Relaxed crystal structures

Y5BS4 (I4/m), relaxed in r2SCAN+rVV10:
{"group": "I4/m", "cell": {"a": 8.701, "c": 5.486}, "sites": [["Y", "2a", 0, 0, 0], ["Y", "8h", 0.2191, 0.4062, 0], ["B", "2b", 0, 0, 0.5], ["S", "8h", 0.0953, 0.6971, 0]]}

Y5SiS4 (I4/m), relaxed in r2SCAN+rVV10:
{"group": "I4/m", "cell": {"a": 8.835, "c": 5.581}, "sites": [["Y", "2a", 0, 0, 0], ["Y", "8h", 0.2027, 0.4012, 0], ["Si", "2b", 0, 0, 0.5], ["S", "8h", 0.0998, 0.6977, 0]]}

Y5SnS4 (I4/m), relaxed in r2SCAN+rVV10:
{"group": "I4/m", "cell": {"a": 8.952, "c": 5.686}, "sites": [["Y", "2a", 0, 0, 0], ["Y", "8h", 0.1896, 0.3961, 0], ["Sn", "2b", 0, 0, 0.5], ["S", "8h", 0.1035, 0.6987, 0]]}

Y5BSe4 (I4/m), relaxed in r2SCAN+rVV10:
{"group": "I4/m", "cell": {"a": 9.005, "c": 5.671}, "sites": [["Y", "2a", 0, 0, 0], ["Y", "8h", 0.2295, 0.4079, 0], ["B", "2b", 0, 0, 0.5], ["Se", "8h", 0.0928, 0.6954, 0]]}

Y5PS4 (I4/m), relaxed in r2SCAN+rVV10:
{"group": "I4/m", "cell": {"a": 8.766, "c": 5.536}, "sites": [["Y", "2a", 0, 0, 0], ["Y", "8h", 0.2048, 0.4006, 0], ["P", "2b", 0, 0, 0.5], ["S", "8h", 0.0985, 0.6985, 0]]}

Y5CS4 (I4/m), relaxed in r2SCAN+rVV10:
{"group": "I4/m", "cell": {"a": 8.599, "c": 5.45}, "sites": [["Y", "2a", 0, 0, 0], ["Y", "8h", 0.2268, 0.4074, 0], ["C", "2b", 0, 0, 0.5], ["S", "8h", 0.0941, 0.6968, 0]]}

Y5CS4 (I4/m), relaxed in PBEsol:
{"group": "I4/m", "cell": {"a": 8.526, "c": 5.398}, "sites": [["Y", "2a", 0, 0, 0], ["Y", "8h", 0.2263, 0.407, 0], ["C", "2b", 0, 0, 0.5], ["S", "8h", 0.0939, 0.6964, 0]]}
